Relaxed structures: I4/mmm In(110) on P4/mmm CoPt(101)

6 cells of In(110) on 5 of CoPt(101), with [001] along [10-1]; the film is strained by −3.1% and −4.8% in the plane and +8.4% along its normal. The learned potential PET-MAD placed the film on the substrate, for up to three pairs of terminations. DFT then relaxed up to 6 Å on each side of the interface, with the rest of the substrate held and the rest of the film rigid, and the same atoms of each slab alone.

The interface (Co30In30Pt30), relaxed in r2SCAN+rVV10:
90
Lattice="0 4.573 0 -13.3594 0 0 0 0 36" pbc="T T F"
Co -10.687 1.34 6.512
Co -8.016 1.34 6.512
Co -5.344 1.34 6.512
Co -2.672 1.34 6.512
Co 0 1.34 6.512
Pt -12.023 3.627 6.512
Pt -9.352 3.627 6.512
Pt -6.68 3.627 6.512
Pt -4.008 3.627 6.512
Pt -1.336 3.627 6.512
Pt -12.023 0.615 8.68
Pt -9.352 0.615 8.68
Pt -6.68 0.615 8.68
Pt -4.008 0.615 8.68
Pt -1.336 0.615 8.68
Co -10.687 2.901 8.68
Co -8.016 2.901 8.68
Co -5.344 2.901 8.68
Co -2.672 2.901 8.68
Co 0 2.901 8.68
Pt -12.023 2.176 10.849
Pt -9.352 2.176 10.849
Pt -6.68 2.176 10.849
Pt -4.008 2.176 10.849
Pt -1.336 2.176 10.849
Co -10.687 4.463 10.849
Co -8.016 4.463 10.849
Co -5.344 4.463 10.849
Co -2.672 4.463 10.849
Co 0 4.463 10.849
Co -10.688 1.425 12.994
Co -8.01 1.426 12.995
Co -5.351 1.428 12.995
Co -2.672 1.424 12.994
Co 0 1.431 13.006
Pt -12.022 3.719 13.022
Pt -9.351 3.716 13.006
Pt -6.68 3.717 13.03
Pt -4.009 3.716 13.005
Pt -1.338 3.719 13.021
Pt -9.345 0.717 15.142
Pt -4.015 0.717 15.141
Pt -12.015 0.733 15.165
Pt -6.681 0.74 15.164
Pt -1.345 0.734 15.164
Co -10.673 2.997 15.197
Co -8.031 3 15.207
Co -5.33 3 15.207
Co -2.686 2.997 15.196
Co -0.002 3.004 15.189
Co -0.001 0.009 17.253
Co -10.657 4.506 17.275
Co -7.994 4.541 17.288
Co -5.373 4.543 17.286
Co -2.702 4.502 17.273
Pt -9.361 2.226 17.376
Pt -4 2.225 17.376
Pt -12.035 2.32 17.385
Pt -6.68 2.346 17.394
Pt -1.328 2.314 17.387
In -6.714 0.954 19.642
In -11.084 1.163 19.628
In -2.349 1.175 19.623
In -0.026 3.346 19.621
In -8.965 3.542 19.64
In -4.472 3.526 19.641
In -0.077 0.854 22.02
In -6.759 3.119 22.044
In -8.979 0.898 22.146
In -4.538 0.896 22.144
In -11.221 3.173 22.113
In -2.294 3.182 22.107
In -11.196 0.934 24.653
In -6.743 0.934 24.653
In -2.29 0.934 24.653
In -8.969 3.221 24.653
In -4.516 3.221 24.653
In -0.063 3.221 24.653
In -8.97 0.929 27.143
In -4.517 0.929 27.143
In -0.064 0.929 27.143
In -11.197 3.215 27.143
In -6.744 3.215 27.143
In -2.291 3.215 27.143
In -11.197 0.933 29.629
In -6.743 0.933 29.629
In -2.29 0.933 29.629
In -8.97 3.219 29.629
In -4.517 3.219 29.629
In -0.064 3.219 29.629

The strained slab of I4/mmm In(110) alone (In30), relaxed in r2SCAN+rVV10:
30
Lattice="0 4.573 0 -13.3594 0 0 0 0 23.04" pbc="T T F"
In -11.23 0.873 6.549
In -6.776 0.869 6.559
In -2.318 0.87 6.55
In -9.004 3.16 6.563
In -4.549 3.155 6.551
In -0.096 3.162 6.56
In -8.996 0.871 9.043
In -4.543 0.866 9.037
In -0.092 0.874 9.042
In -11.226 3.159 9.04
In -6.766 3.155 9.04
In -2.319 3.154 9.041
In -11.194 0.92 11.515
In -6.74 0.92 11.515
In -2.287 0.92 11.515
In -8.967 3.207 11.515
In -4.514 3.207 11.515
In -0.061 3.207 11.515
In -8.968 0.915 14.005
In -4.515 0.915 14.005
In -0.062 0.915 14.005
In -11.194 3.201 14.005
In -6.741 3.201 14.005
In -2.288 3.201 14.005
In -11.194 0.919 16.491
In -6.741 0.919 16.491
In -2.288 0.919 16.491
In -8.967 3.205 16.491
In -4.514 3.205 16.491
In -0.061 3.205 16.491
